Relaxed surfaces of Sc6AsS4 (Cmcm)

Miller indices refer to the conventional cell with roughly a = 3.7 Å, b = 12.0 Å, c = 18.5 Å. A slab's termination, or an adsorbate's site, needn't be the most stable one. Unless it was free, the lattice is the bulk crystal's, which may come from another functional.

A (027) slab (10 As, 40 S and 60 Sc atoms), relaxed in r2SCAN with the first 43 atoms held:
110
Lattice="3.6793 0 0 1.8397 45.9842 0 0 0 26.973" pbc="T T F"
As 1.84 20.277 11.297
Sc 3.679 28.075 11.532
Sc 1.84 25.089 11.688
S 3.679 38.656 11.779
Sc 3.679 14.714 12.04
Sc 3.679 22.07 12.082
S 1.84 35.521 12.136
S 1.84 16.519 12.153
Sc 3.679 18.316 12.154
S 1.84 9.183 12.275
Sc 3.679 11.027 12.28
S 1.84 12.871 12.286
Sc 3.679 3.738 12.406
S 1.84 5.535 12.408
S 3.679 32.518 12.425
Sc 3.679 7.34 12.52
Sc 1.84 45.968 12.478
S 1.84 29.382 12.782
Sc 3.679 42.949 12.872
Sc 1.84 39.964 13.028
As 1.84 1.777 13.263
Sc 3.679 36.776 13.486
As 3.679 25.791 13.71
Sc 1.84 33.588 13.945
Sc 3.679 30.603 14.101
S 1.84 44.17 14.191
Sc 1.84 20.228 14.453
Sc 1.84 27.584 14.495
S 3.679 41.034 14.548
S 3.679 22.033 14.565
Sc 1.84 23.83 14.567
S 3.679 14.697 14.687
Sc 1.84 16.541 14.693
S 3.679 18.385 14.698
Sc 1.84 9.252 14.819
S 3.679 11.049 14.82
S 1.84 38.031 14.837
Sc 1.84 5.498 14.891
Sc 1.84 12.854 14.932
S 3.679 34.896 15.194
Sc 3.679 2.478 15.285
Sc 3.679 45.477 15.441
As 3.679 7.291 15.676
S 3.679 40.416 7.294
S 3.679 43.937 7.363
Sc 1.84 45.608 7.616
Sc 1.84 34.991 7.674
Sc 1.84 38.72 7.693
S 3.679 21.589 7.755
S 1.84 18.261 7.917
Sc 1.84 42.175 7.972
Sc 3.679 32.015 8.062
Sc 1.84 28.83 8.437
As 3.679 36.728 8.585
Sc 3.679 25.851 8.774
Sc 3.679 19.46 9.042
Sc 1.84 22.518 9.109
As 3.679 14.599 9.303
S 1.84 33.159 9.348
S 3.679 10.89 9.531
Sc 1.84 16.493 9.596
S 3.679 7.256 9.661
S 3.679 30.03 9.704
S 3.679 3.616 9.755
Sc 1.84 12.742 9.762
Sc 1.84 9.091 9.865
Sc 3.679 40.377 9.947
S 0 0.007 10.012
Sc 1.84 5.41 9.986
Sc 3.679 44.132 9.979
S 1.84 26.972 10.096
Sc 1.84 1.853 10.299
S 3.679 23.88 10.357
Sc 3.679 34.509 10.537
Sc 1.84 37.43 10.498
As 1.84 42.175 10.895
Sc 1.84 31.254 11.043
Sc 1.84 42.302 15.936
As 1.84 31.289 16.149
Sc 3.679 39.057 16.427
Sc 1.84 36.133 16.464
S 1.84 3.689 16.616
Sc 3.679 25.717 16.556
S 3.679 0.596 16.882
Sc 3.679 22.14 16.982
Sc 3.679 33.196 16.992
Sc 3.679 18.468 17.108
S 1.84 27.461 17.066
Sc 3.679 29.254 17.066
Sc 3.679 14.823 17.213
S 1.84 23.938 17.198
S 1.84 20.305 17.315
S 3.679 43.531 17.267
Sc 3.679 11.071 17.378
S 1.84 16.672 17.443
S 1.84 40.402 17.625
As 1.84 12.964 17.669
Sc 3.679 5.025 17.887
Sc 1.84 8.102 17.93
Sc 1.84 1.724 18.205
As 3.679 36.863 18.368
Sc 1.84 44.722 18.541
Sc 3.679 41.552 18.918
S 3.679 9.301 19.055
Sc 1.84 31.378 19.056
S 1.84 5.976 19.225
Sc 1.84 34.882 19.25
Sc 1.84 38.583 19.305
S 3.679 29.748 19.467
S 3.679 33.198 19.664
